Relaxed structures from a DFT study of interstitial Cu at the I1 stacking fault on (0001) in GaN (P63mc)

They can include metastable forms and reference structures, such as a clean host or a free molecule. Learned potentials proposed many of the starting structures, and made any amorphous part.

A guest at one site (CuGa108N108, charge +1), relaxed in r2SCAN:
217
Lattice="9.551 -5.5143 0 0 11.0286 0 -1.5918 0.9191 23.3344" pbc="T T T"
Cu 1.592 0.919 1.351
N 7.926 -2.738 1.942
N 6.372 0.004 1.942
N 4.809 2.776 1.942
N 7.961 2.752 1.942
N -0.005 5.516 1.942
N 3.189 5.516 1.942
N 6.363 5.518 1.942
N 1.592 8.234 1.942
N 4.775 8.266 1.942
N 3.233 -0.028 1.959
N 1.592 2.815 1.958
N -0.049 11 1.958
Ga 4.813 -0.941 2.603
Ga 7.956 -0.904 2.596
Ga 6.383 1.834 2.596
Ga 1.592 4.639 2.603
Ga 4.779 4.611 2.596
Ga 7.922 4.574 2.603
Ga -0.011 7.342 2.596
Ga 3.195 7.342 2.596
Ga 6.353 7.348 2.596
Ga -0.104 1.898 2.675
Ga 3.288 1.898 2.675
Ga 1.592 9.99 2.675
N 6.367 -3.676 4.544
N 4.78 -0.921 4.546
N 7.959 -0.918 4.544
N 6.369 1.839 4.544
N 1.592 4.601 4.546
N 4.777 4.596 4.544
N 7.955 4.593 4.546
N 0 7.352 4.544
N 3.185 7.352 4.544
N -0.009 1.844 4.58
N 3.194 1.844 4.58
N 1.592 10.099 4.58
Ga 7.94 -2.746 5.216
Ga 3.194 -0.006 5.204
Ga 6.37 0.003 5.198
Ga 1.592 2.769 5.204
Ga 4.795 2.769 5.216
Ga 7.961 2.755 5.198
Ga -0.003 5.515 5.198
Ga 3.187 5.515 5.198
Ga 6.366 5.517 5.198
Ga 1.592 8.25 5.216
Ga 4.775 8.269 5.198
Ga -0.01 11.023 5.204
N 4.775 -2.757 7.141
N -0.001 0 7.143
N 3.185 0 7.143
N 6.368 0.001 7.141
N 1.592 2.759 7.143
N 7.961 2.757 7.141
N 0 5.514 7.141
N 3.185 5.514 7.141
N 6.368 5.516 7.141
N 7.956 -2.754 7.151
N 4.78 2.76 7.151
N 1.592 8.267 7.151
Ga 1.592 -0.92 7.789
Ga 4.778 -0.92 7.789
Ga 7.959 -0.916 7.792
Ga 0 1.839 7.789
Ga 3.185 1.839 7.789
Ga 6.371 1.838 7.792
Ga 1.592 4.598 7.789
Ga 4.777 4.599 7.792
Ga 7.958 4.595 7.789
Ga -0.002 7.35 7.792
Ga 3.186 7.351 7.792
Ga 6.365 7.352 7.792
N 6.367 -3.676 9.736
N 1.592 -0.919 9.733
N 4.776 -0.919 9.734
N 7.96 -0.918 9.736
N 0.001 1.838 9.733
N 3.184 1.839 9.733
N 6.369 1.838 9.735
N 1.592 4.596 9.734
N 4.776 4.596 9.735
N 7.959 4.595 9.734
N 0 7.352 9.735
N 3.185 7.352 9.735
Ga 4.776 -2.757 10.375
Ga 7.96 -2.757 10.374
Ga 0 0 10.373
Ga 3.184 0 10.373
Ga 6.368 0 10.375
Ga 1.592 2.758 10.373
Ga 4.776 2.758 10.373
Ga 7.96 2.758 10.375
Ga 0.001 5.514 10.375
Ga 3.184 5.515 10.375
Ga 6.368 5.515 10.375
Ga 1.592 8.272 10.373
N 4.776 -2.757 12.324
N 7.96 -2.757 12.323
N 0.001 0.001 12.323
N 3.184 0 12.322
N 6.368 0 12.324
N 1.592 2.757 12.323
N 4.776 2.757 12.323
N 7.96 2.758 12.324
N 0.001 5.514 12.324
N 3.184 5.514 12.324
N 6.368 5.515 12.324
N 1.592 8.272 12.323
Ga 7.96 -4.595 12.964
Ga 3.184 -1.837 12.962
Ga 6.368 -1.838 12.963
Ga 1.592 0.919 12.963
Ga 4.776 0.919 12.962
Ga 7.96 0.919 12.963
Ga 0.001 3.676 12.964
Ga 3.184 3.676 12.963
Ga 6.368 3.677 12.963
Ga 1.592 6.434 12.963
Ga 4.776 6.433 12.963
Ga 0.001 9.191 12.963
N 7.96 -4.595 14.915
N 3.184 -1.838 14.913
N 6.369 -1.838 14.914
N 1.592 0.919 14.915
N 4.776 0.919 14.913
N 7.96 0.919 14.913
N 0.001 3.676 14.915
N 3.184 3.676 14.913
N 6.368 3.677 14.913
N 1.592 6.434 14.913
N 4.776 6.433 14.913
N 0.001 9.191 14.913
Ga 4.776 -2.757 15.545
Ga 7.96 -2.757 15.548
Ga 0.001 0 15.548
Ga 3.185 0 15.547
Ga 6.368 0 15.545
Ga 1.593 2.757 15.548
Ga 4.776 2.757 15.545
Ga 7.96 2.758 15.545
Ga 0.001 5.515 15.547
Ga 3.184 5.514 15.545
Ga 6.367 5.514 15.547
Ga 1.592 8.272 15.545
N 4.776 -2.757 17.498
N 7.959 -2.757 17.504
N 0.001 0 17.504
N 3.186 -0.001 17.502
N 6.368 0 17.498
N 1.593 2.757 17.504
N 4.776 2.757 17.498
N 7.96 2.758 17.498
N 0.001 5.516 17.502
N 3.184 5.514 17.498
N 6.367 5.514 17.502
N 1.593 8.272 17.498
Ga 6.365 -1.836 18.129
Ga 1.594 0.918 18.129
Ga 4.779 0.92 18.128
Ga 7.958 0.921 18.128
Ga 0.001 3.678 18.129
Ga 3.187 3.678 18.129
Ga 6.368 3.673 18.128
Ga 1.595 6.435 18.128
Ga 4.773 6.435 18.128
Ga 7.958 6.432 18.129
Ga 0.001 9.187 18.129
Ga 3.185 9.188 18.128
N 6.363 -1.835 20.087
N 1.597 0.916 20.092
N 4.782 0.92 20.085
N 7.956 0.924 20.085
N 0.001 3.682 20.092
N 3.189 3.679 20.087
N 6.366 3.67 20.085
N 1.596 6.438 20.085
N 4.77 6.435 20.085
N 7.955 6.431 20.092
N 0 9.185 20.087
N 3.186 9.185 20.085
Ga 7.954 -2.754 20.702
Ga 3.199 -0.009 20.698
Ga 6.37 0.001 20.721
Ga 1.598 2.76 20.702
Ga 4.776 2.755 20.721
Ga 7.958 2.759 20.721
Ga 0.001 5.532 20.698
Ga 3.182 5.515 20.721
Ga 6.353 5.506 20.698
Ga 1.594 8.273 20.721
Ga 4.777 8.269 20.721
Ga 0.001 11.022 20.702
N 7.951 -2.752 22.668
N 3.224 -0.023 22.66
N 6.375 0 22.682
N 1.601 2.762 22.668
N 4.772 2.751 22.682
N 7.956 2.764 22.682
N 3.177 5.514 22.682
N 6.329 5.492 22.66
N 0.001 5.56 22.66
N 1.596 8.278 22.682
N 4.78 8.265 22.682
N 0.001 11.019 22.668
Ga 1.66 0.88 23.239
Ga 0.001 3.754 23.239
Ga 7.893 6.395 23.239
Ga 6.362 -1.834 23.317
Ga 4.791 0.919 23.321
Ga 7.952 0.932 23.321
Ga 3.191 3.68 23.317
Ga 6.36 3.663 23.321
Ga 1.6 6.447 23.321
Ga 4.761 6.433 23.321
Ga 0.001 9.183 23.317
Ga 3.192 9.178 23.321

A guest at one site (CuGa108N108, charge +1), relaxed in r2SCAN:
217
Lattice="9.551 -5.5143 0 0 11.0286 0 -1.5918 0.9191 23.3344" pbc="T T T"
Ga 7.922 -2.731 0.009
Ga 6.382 0.009 0.002
Ga 9.539 0.015 0.002
Ga 7.955 2.746 0.002
Ga 4.813 2.783 0.009
Ga 3.195 5.529 0.002
Ga 6.352 5.523 0.002
Ga 1.592 8.232 0.009
Ga 4.779 8.26 0.002
Ga 3.287 -0.056 0.082
Ga 1.592 2.881 0.082
Ga 9.447 5.458 0.082
N 4.776 -2.754 1.951
N 7.955 -2.75 1.953
N 3.193 -0.001 1.987
N 6.368 0.004 1.951
N 1.592 2.773 1.987
N 4.78 2.764 1.953
N 7.958 2.761 1.951
N -0.001 5.52 1.951
N 3.184 5.52 1.951
N 6.366 5.518 1.951
N 1.592 8.271 1.953
N -0.01 11.027 1.987
Ga 6.365 -3.675 2.605
Ga 4.795 -0.926 2.623
Ga 7.96 -0.912 2.605
Ga -0.01 1.848 2.611
Ga 3.194 1.848 2.611
Ga 6.369 1.84 2.605
Ga 1.592 4.622 2.623
Ga 4.774 4.602 2.605
Ga 7.94 4.589 2.623
Ga -0.003 7.356 2.605
Ga 3.187 7.356 2.605
Ga 1.592 10.102 2.611
N 6.367 -3.673 4.548
N 7.96 -0.914 4.548
N 6.367 1.842 4.548
N 4.775 4.6 4.548
N -0.001 7.357 4.548
N 3.184 7.357 4.548
N 1.592 -0.916 4.55
N 4.78 -0.917 4.558
N -0.001 1.843 4.55
N 3.185 1.843 4.55
N 1.592 4.604 4.558
N 7.955 4.597 4.558
Ga 4.776 -2.756 5.199
Ga 7.957 -2.752 5.196
Ga -0.001 0.004 5.196
Ga 3.184 0.004 5.195
Ga 6.37 0.005 5.199
Ga 1.592 2.763 5.196
Ga 4.777 2.763 5.196
Ga 7.958 2.759 5.199
Ga -0.002 5.521 5.199
Ga 3.186 5.521 5.199
Ga 6.364 5.52 5.199
Ga 1.592 8.274 5.196
N 4.775 -2.754 7.142
N 7.959 -2.752 7.14
N 0 0.005 7.139
N 3.183 0.005 7.139
N 6.368 0.005 7.142
N 1.591 2.762 7.139
N 4.776 2.762 7.14
N 7.959 2.761 7.142
N -0.001 5.519 7.142
N 3.184 5.519 7.142
N 6.367 5.519 7.142
N 1.592 8.275 7.14
Ga 6.368 -3.672 7.784
Ga 1.592 -0.915 7.781
Ga 4.775 -0.915 7.782
Ga 7.959 -0.915 7.784
Ga 0 1.843 7.782
Ga 3.183 1.843 7.781
Ga 6.367 1.843 7.783
Ga 1.592 4.6 7.782
Ga 4.775 4.6 7.783
Ga 7.959 4.6 7.782
Ga 0 7.357 7.783
Ga 3.183 7.357 7.783
N 6.368 -3.671 9.731
N 1.591 -0.914 9.729
N 4.775 -0.914 9.729
N 7.959 -0.915 9.731
N 0 1.843 9.73
N 3.183 1.843 9.729
N 6.367 1.843 9.731
N 1.592 4.599 9.73
N 4.776 4.6 9.73
N 7.959 4.6 9.73
N 0 7.357 9.73
N 3.183 7.357 9.731
Ga 4.775 -2.752 10.365
Ga 7.959 -2.753 10.367
Ga 0 0.005 10.366
Ga 3.183 0.005 10.364
Ga 6.367 0.004 10.365
Ga 1.592 2.762 10.366
Ga 4.775 2.762 10.365
Ga 7.959 2.762 10.365
Ga 0 5.518 10.365
Ga 3.184 5.519 10.365
Ga 6.368 5.519 10.365
Ga 1.591 8.276 10.365
N 4.776 -2.752 12.318
N 7.959 -2.753 12.32
N 0 0.004 12.32
N 3.183 0.005 12.317
N 6.367 0.004 12.318
N 1.592 2.762 12.32
N 4.775 2.762 12.318
N 7.959 2.762 12.318
N 0 5.518 12.318
N 3.184 5.519 12.318
N 6.368 5.519 12.318
N 1.591 8.276 12.318
Ga 7.959 -4.591 12.956
Ga 3.183 -1.833 12.952
Ga 6.367 -1.833 12.955
Ga 1.592 0.923 12.955
Ga 4.775 0.924 12.952
Ga 7.959 0.923 12.952
Ga 0 3.681 12.956
Ga 3.184 3.681 12.954
Ga 6.367 3.681 12.952
Ga 1.592 6.438 12.952
Ga 4.776 6.438 12.952
Ga 0 9.194 12.954
N 7.959 -4.591 14.911
N 3.183 -1.834 14.905
N 6.366 -1.833 14.91
N 1.592 0.923 14.911
N 4.775 0.924 14.905
N 7.959 0.923 14.905
N 0 3.681 14.911
N 3.185 3.681 14.91
N 6.368 3.681 14.905
N 1.592 6.437 14.905
N 4.776 6.438 14.905
N 0 9.193 14.91
Ga 4.773 -2.754 15.535
Ga 7.957 -2.752 15.537
Ga 0 0.002 15.537
Ga 3.186 0.003 15.536
Ga 6.367 0.007 15.535
Ga 1.593 2.762 15.537
Ga 4.778 2.76 15.535
Ga 7.957 2.76 15.535
Ga 0 5.522 15.536
Ga 3.184 5.522 15.535
Ga 6.364 5.517 15.536
Ga 1.594 8.274 15.535
N 4.769 -2.754 17.492
N 7.954 -2.75 17.499
N 3.188 0.002 17.494
N 6.365 0.01 17.492
N 1.597 2.764 17.499
N 4.781 2.76 17.492
N 7.955 2.757 17.492
N 0 5.524 17.494
N 3.186 5.525 17.492
N 6.363 5.516 17.494
N 1.596 8.271 17.492
N 0 11.027 17.499
Ga 3.181 -1.835 18.128
Ga 6.352 -1.825 18.105
Ga 1.597 0.92 18.109
Ga 4.775 0.926 18.128
Ga 7.957 0.922 18.128
Ga 0 3.687 18.109
Ga 3.198 3.689 18.105
Ga 6.37 3.68 18.128
Ga 1.594 6.436 18.128
Ga 4.776 6.44 18.128
Ga 7.954 6.435 18.109
Ga 0 9.177 18.105
N 3.176 -1.834 20.089
N 6.328 -1.811 20.067
N 1.6 0.918 20.075
N 4.771 0.93 20.089
N 7.956 0.917 20.089
N 0 3.691 20.075
N 3.223 3.703 20.067
N 6.375 3.681 20.089
N 1.595 6.431 20.089
N 4.779 6.444 20.089
N 7.95 6.432 20.075
N 0 9.149 20.066
Ga 7.892 -2.714 20.646
Ga 1.659 2.8 20.646
Ga 0 10.955 20.646
Ga 3.19 0.001 20.724
Ga 6.359 0.017 20.728
Ga 7.952 2.748 20.728
Ga 4.791 2.762 20.728
Ga 0 5.526 20.724
Ga 3.191 5.532 20.728
Ga 6.361 5.515 20.724
Ga 1.599 8.262 20.728
Ga 4.76 8.276 20.728
Cu 0 1.842 22.091
N 7.91 -2.725 22.7
N 3.217 -0.015 22.683
N 6.368 0.01 22.683
N 1.641 2.79 22.7
N 4.78 2.758 22.683
N 7.954 2.76 22.683
N 3.182 5.524 22.683
N 6.334 5.499 22.683
N 0 5.557 22.683
N 1.597 8.274 22.683
N 4.771 8.272 22.683
N 0 10.976 22.7

A guest at one site (CuGa108N108, charge +1), relaxed in r2SCAN:
217
Lattice="9.551 -5.5143 0 0 11.0286 0 -1.5918 0.9191 23.3344" pbc="T T T"
N 7.955 -2.754 1.943
N 3.189 -0.002 1.948
N 6.373 0.002 1.941
N 1.592 2.763 1.948
N 4.78 2.76 1.943
N 7.957 2.752 1.941
N -0.004 5.52 1.941
N 3.188 5.52 1.941
N 6.361 5.516 1.941
N 1.592 8.267 1.943
N 4.777 8.266 1.941
N -0.005 11.026 1.948
Ga 4.791 -0.927 2.554
Ga 7.962 -0.917 2.577
Ga -0.005 1.842 2.558
Ga 3.189 1.842 2.558
Ga 6.367 1.836 2.577
Ga 1.592 4.613 2.554
Ga 4.773 4.597 2.577
Ga 7.944 4.587 2.554
Ga -0.002 7.355 2.577
Ga 3.186 7.355 2.577
Ga 6.368 7.351 2.577
Ga 1.592 10.104 2.558
N 4.815 -0.941 4.516
N 7.967 -0.919 4.538
N -0.009 1.844 4.524
N 3.192 1.844 4.524
N 6.363 1.833 4.538
N 1.592 4.641 4.516
N 4.768 4.596 4.538
N 7.92 4.573 4.516
N 6.371 7.347 4.538
N -0.003 7.36 4.538
N 3.187 7.36 4.538
N 1.592 10.1 4.524
Ga 3.251 -0.038 5.095
Ga 1.592 2.835 5.095
Ga -0.067 10.991 5.095
Ga 7.953 -2.753 5.173
Ga 6.383 0 5.177
Ga 7.951 2.745 5.177
Ga 4.782 2.761 5.173
Ga -0.007 5.528 5.177
Ga 3.191 5.528 5.177
Ga 6.352 5.515 5.177
Ga 1.592 8.265 5.173
Ga 4.783 8.259 5.177
Cu 1.592 0.92 6.541
N 7.926 -2.738 7.132
N 3.233 -0.028 7.149
N 6.372 0.004 7.132
N 1.592 2.815 7.149
N 4.808 2.777 7.132
N 7.96 2.752 7.132
N -0.005 5.517 7.132
N 3.189 5.517 7.132
N 6.363 5.519 7.132
N 1.592 8.234 7.132
N 4.774 8.267 7.132
N -0.049 11.001 7.149
Ga 4.813 -0.94 7.793
Ga 7.956 -0.903 7.786
Ga 6.382 1.834 7.786
Ga 1.592 4.639 7.793
Ga 4.779 4.611 7.786
Ga 7.922 4.574 7.793
Ga -0.011 7.342 7.786
Ga 3.195 7.342 7.786
Ga 6.352 7.349 7.786
Ga -0.104 1.899 7.866
Ga 3.288 1.899 7.866
Ga 1.592 9.99 7.866
N 6.366 -3.675 9.735
N 4.78 -0.921 9.737
N 7.959 -0.917 9.735
N 6.368 1.839 9.735
N 1.592 4.601 9.737
N 4.776 4.597 9.735
N 7.955 4.593 9.737
N 0 7.352 9.735
N 3.184 7.352 9.735
N -0.01 1.844 9.772
N 3.193 1.844 9.772
N 1.592 10.099 9.772
Ga 7.94 -2.745 10.405
Ga 3.194 -0.005 10.394
Ga 6.369 0.003 10.386
Ga 1.592 2.77 10.394
Ga 4.795 2.769 10.405
Ga 7.961 2.755 10.386
Ga -0.003 5.515 10.386
Ga 3.187 5.515 10.386
Ga 6.366 5.517 10.386
Ga 1.592 8.25 10.405
Ga 4.774 8.27 10.386
Ga -0.01 11.023 10.394
N 4.775 -2.757 12.331
N 7.955 -2.754 12.342
N -0.001 0 12.334
N 3.185 0 12.334
N 6.367 0.002 12.331
N 1.592 2.759 12.334
N 4.78 2.76 12.342
N 7.96 2.758 12.331
N -0.001 5.514 12.331
N 3.184 5.514 12.331
N 6.368 5.516 12.331
N 1.592 8.267 12.342
Ga 7.958 -4.594 12.983
Ga 3.184 -1.839 12.983
Ga 6.363 -1.835 12.985
Ga 1.592 0.92 12.98
Ga 4.777 0.92 12.983
Ga 7.959 0.92 12.981
Ga -0.001 3.678 12.983
Ga 3.185 3.678 12.983
Ga 6.372 3.68 12.985
Ga 1.592 6.428 12.985
Ga 4.776 6.434 12.981
Ga -0.001 9.19 12.983
N 7.959 -4.594 14.927
N 3.184 -1.838 14.927
N 6.366 -1.837 14.928
N 1.592 0.92 14.925
N 4.776 0.92 14.927
N 7.959 0.92 14.926
N 0 3.677 14.927
N 3.184 3.677 14.927
N 6.369 3.678 14.928
N 1.592 6.432 14.928
N 4.776 6.434 14.926
N 0 9.191 14.927
Ga 4.775 -2.757 15.569
Ga 7.959 -2.756 15.568
Ga 0 0.001 15.568
Ga 3.183 0.001 15.568
Ga 6.367 0.001 15.569
Ga 1.592 2.758 15.568
Ga 4.776 2.758 15.568
Ga 7.96 2.757 15.569
Ga -0.001 5.514 15.569
Ga 3.184 5.515 15.569
Ga 6.367 5.516 15.569
Ga 1.592 8.271 15.568
N 4.775 -2.757 17.516
N 7.959 -2.757 17.516
N 0 0.001 17.516
N 3.183 0.001 17.515
N 6.367 0.001 17.516
N 1.592 2.758 17.516
N 4.776 2.758 17.515
N 7.96 2.758 17.516
N 0 5.514 17.516
N 3.184 5.515 17.516
N 6.368 5.515 17.516
N 1.592 8.272 17.515
Ga 7.959 -4.594 18.154
Ga 3.184 -1.837 18.152
Ga 6.368 -1.838 18.152
Ga 1.592 0.92 18.154
Ga 4.775 0.92 18.152
Ga 7.959 0.92 18.153
Ga 0 3.677 18.154
Ga 3.183 3.677 18.152
Ga 6.367 3.677 18.152
Ga 1.592 6.434 18.152
Ga 4.776 6.434 18.153
Ga 0 9.192 18.152
N 7.959 -4.595 20.105
N 3.184 -1.837 20.103
N 6.368 -1.838 20.103
N 1.592 0.92 20.105
N 4.775 0.919 20.103
N 7.96 0.92 20.103
N 0 3.677 20.105
N 3.183 3.676 20.103
N 6.367 3.677 20.103
N 1.591 6.434 20.103
N 4.776 6.434 20.103
N 0 9.192 20.103
Ga 4.776 -2.757 20.735
Ga 7.959 -2.756 20.738
Ga 0 0.001 20.738
Ga 3.184 0 20.737
Ga 6.367 0.001 20.735
Ga 1.592 2.758 20.738
Ga 4.775 2.758 20.735
Ga 7.959 2.758 20.735
Ga 0 5.516 20.737
Ga 3.183 5.515 20.735
Ga 6.367 5.515 20.737
Ga 1.592 8.272 20.735
N 4.776 -2.757 22.688
N 7.959 -2.756 22.694
N 0 0 22.694
N 3.185 0 22.693
N 6.368 0.001 22.688
N 1.592 2.758 22.694
N 4.775 2.758 22.688
N 7.959 2.758 22.688
N 0 5.517 22.693
N 3.183 5.515 22.688
N 6.366 5.514 22.693
N 1.592 8.273 22.688
Ga 6.365 -1.836 23.319
Ga 1.594 0.919 23.32
Ga 4.778 0.921 23.318
Ga 7.957 0.922 23.318
Ga 0 3.679 23.32
Ga 3.186 3.678 23.319
Ga 6.367 3.674 23.318
Ga 1.594 6.436 23.318
Ga 4.773 6.435 23.318
Ga 7.958 6.433 23.32
Ga 0 9.188 23.319
Ga 3.184 9.188 23.318

A guest at one site (CuGa108N108, charge +1), relaxed in r2SCAN:
217
Lattice="9.551 -5.5143 0 0 11.0286 0 -1.5918 0.9191 23.3344" pbc="T T T"
N 4.775 -2.756 1.947
N 6.367 0.001 1.947
N 7.96 2.758 1.947
N 0 5.515 1.947
N 3.184 5.515 1.947
N 6.368 5.516 1.947
N 7.958 -2.755 1.951
N 0 0.001 1.953
N 3.184 0.001 1.953
N 1.592 2.758 1.953
N 4.777 2.759 1.951
N 1.592 8.271 1.951
Ga 1.592 -0.92 2.578
Ga 4.778 -0.92 2.578
Ga 7.959 -0.915 2.577
Ga -0.002 1.84 2.578
Ga 3.185 1.84 2.578
Ga 6.37 1.838 2.577
Ga 1.592 4.599 2.578
Ga 4.776 4.599 2.577
Ga 7.957 4.595 2.578
Ga -0.002 7.352 2.577
Ga 3.186 7.352 2.577
Ga 6.365 7.352 2.577
N 4.78 -0.921 4.536
N 7.957 -0.912 4.534
N -0.005 1.842 4.541
N 3.189 1.842 4.541
N 6.374 1.838 4.534
N 1.592 4.601 4.536
N 4.778 4.602 4.534
N 7.955 4.594 4.536
N -0.004 7.349 4.534
N 3.188 7.349 4.534
N 6.361 7.352 4.534
N 1.592 10.105 4.541
Ga 7.944 -2.748 5.147
Ga 4.791 2.767 5.147
Ga 1.592 8.255 5.147
Ga 3.189 -0.002 5.151
Ga 6.367 0.004 5.17
Ga 1.592 2.764 5.151
Ga 7.962 2.757 5.17
Ga -0.002 5.514 5.17
Ga 3.186 5.514 5.17
Ga 6.368 5.518 5.17
Ga 4.773 8.272 5.17
Ga -0.005 11.027 5.151
N 7.92 -2.734 7.108
N 3.192 -0.004 7.118
N 6.363 0.007 7.13
N 1.592 2.768 7.118
N 4.815 2.781 7.108
N 7.967 2.758 7.13
N -0.004 5.509 7.13
N 3.187 5.508 7.13
N 6.371 5.522 7.13
N 1.592 8.227 7.108
N 4.768 8.273 7.13
N -0.008 11.025 7.118
Ga -0.067 1.878 7.689
Ga 3.251 1.878 7.689
Ga 1.592 10.033 7.689
Ga 4.782 -0.922 7.766
Ga 7.951 -0.905 7.769
Ga 6.382 1.84 7.769
Ga 1.592 4.603 7.766
Ga 4.784 4.609 7.769
Ga 7.953 4.593 7.766
Ga -0.007 7.34 7.769
Ga 3.191 7.34 7.769
Ga 6.352 7.354 7.769
Cu 1.592 0.92 9.139
N 4.809 -0.937 9.725
N 7.96 -0.913 9.725
N 6.372 1.836 9.725
N -0.05 1.868 9.742
N 3.234 1.868 9.742
N 1.592 4.635 9.725
N 4.775 4.601 9.725
N 7.926 4.577 9.725
N -0.004 7.351 9.725
N 3.188 7.351 9.725
N 6.363 7.351 9.725
N 1.592 10.052 9.742
Ga 7.922 -2.734 10.386
Ga 6.383 0.007 10.376
Ga 7.957 2.742 10.376
Ga 4.813 2.78 10.386
Ga -0.013 5.525 10.376
Ga 3.197 5.525 10.376
Ga 6.352 5.521 10.376
Ga 1.592 8.229 10.386
Ga 4.778 8.256 10.376
Ga 3.289 -0.06 10.457
Ga 1.592 2.88 10.457
Ga -0.105 10.969 10.457
N 7.954 -2.753 12.332
N 6.367 0.003 12.326
N 4.781 2.761 12.332
N 7.961 2.757 12.326
N -0.002 5.514 12.326
N 3.186 5.514 12.326
N 6.367 5.517 12.326
N 1.592 8.266 12.332
N 4.774 8.271 12.326
N 3.193 -0.004 12.363
N 1.592 2.768 12.363
N -0.009 11.025 12.363
Ga 7.944 -4.585 12.996
Ga 6.36 -1.833 12.983
Ga 1.592 0.92 12.987
Ga 4.791 0.929 12.996
Ga 7.959 0.92 12.982
Ga -0.015 3.686 12.996
Ga 3.199 3.686 12.996
Ga 6.375 3.681 12.983
Ga 1.592 6.426 12.983
Ga 4.776 6.434 12.982
Ga 0 9.174 12.996
Ga 3.183 9.174 12.996
N 7.957 -4.592 14.933
N 6.365 -1.836 14.927
N 1.592 0.92 14.926
N 4.778 0.922 14.933
N 7.959 0.92 14.926
N -0.003 3.678 14.933
N 3.187 3.678 14.933
N 6.37 3.678 14.927
N 1.592 6.432 14.927
N 4.776 6.434 14.926
N 0.001 9.188 14.933
N 3.183 9.188 14.933
Ga 4.777 -2.758 15.576
Ga 7.956 -2.754 15.578
Ga -0.001 0.001 15.574
Ga 3.184 0.001 15.574
Ga 6.369 0.001 15.576
Ga 1.592 2.759 15.574
Ga 4.779 2.76 15.578
Ga 7.958 2.757 15.576
Ga -0.001 5.517 15.576
Ga 3.184 5.517 15.576
Ga 6.366 5.515 15.576
Ga 1.592 8.268 15.578
N 4.776 -2.757 17.52
N 7.959 -2.756 17.521
N 0 0.001 17.518
N 3.184 0.001 17.518
N 6.368 0.001 17.52
N 1.592 2.758 17.518
N 4.776 2.759 17.521
N 7.959 2.758 17.52
N 0 5.516 17.52
N 3.184 5.516 17.52
N 6.367 5.515 17.52
N 1.592 8.271 17.521
Ga 7.959 -4.594 18.161
Ga 3.184 -1.837 18.16
Ga 6.367 -1.837 18.162
Ga 1.592 0.92 18.16
Ga 4.776 0.92 18.16
Ga 7.959 0.92 18.162
Ga 0 3.677 18.161
Ga 3.183 3.677 18.161
Ga 6.368 3.677 18.162
Ga 1.592 6.434 18.162
Ga 4.776 6.434 18.162
Ga 0 9.192 18.16
N 7.96 -4.594 20.109
N 3.184 -1.837 20.108
N 6.368 -1.837 20.109
N 1.592 0.92 20.108
N 4.775 0.92 20.108
N 7.959 0.92 20.109
N 0 3.677 20.109
N 3.183 3.677 20.108
N 6.368 3.677 20.109
N 1.592 6.434 20.109
N 4.776 6.434 20.109
N 0 9.192 20.108
Ga 4.775 -2.756 20.746
Ga 7.959 -2.756 20.747
Ga 0 0.001 20.746
Ga 3.183 0.001 20.745
Ga 6.367 0.001 20.746
Ga 1.592 2.758 20.746
Ga 4.775 2.758 20.745
Ga 7.96 2.758 20.746
Ga 0 5.515 20.746
Ga 3.184 5.515 20.746
Ga 6.368 5.516 20.746
Ga 1.592 8.273 20.745
N 4.776 -2.756 22.696
N 7.959 -2.756 22.698
N 0 0.001 22.698
N 3.183 0.001 22.696
N 6.367 0.001 22.696
N 1.592 2.758 22.698
N 4.775 2.758 22.696
N 7.96 2.758 22.696
N 0 5.514 22.697
N 3.184 5.515 22.696
N 6.368 5.516 22.697
N 1.592 8.272 22.696
Ga 3.183 -1.837 23.328
Ga 6.367 -1.837 23.33
Ga -1.592 0.92 23.331
Ga 1.592 0.92 23.331
Ga 4.775 0.92 23.328
Ga 0 3.677 23.331
Ga 3.184 3.677 23.33
Ga 6.368 3.677 23.328
Ga -1.592 6.434 23.328
Ga 1.592 6.434 23.328
Ga 4.776 6.434 23.328
Ga 0 9.191 23.33
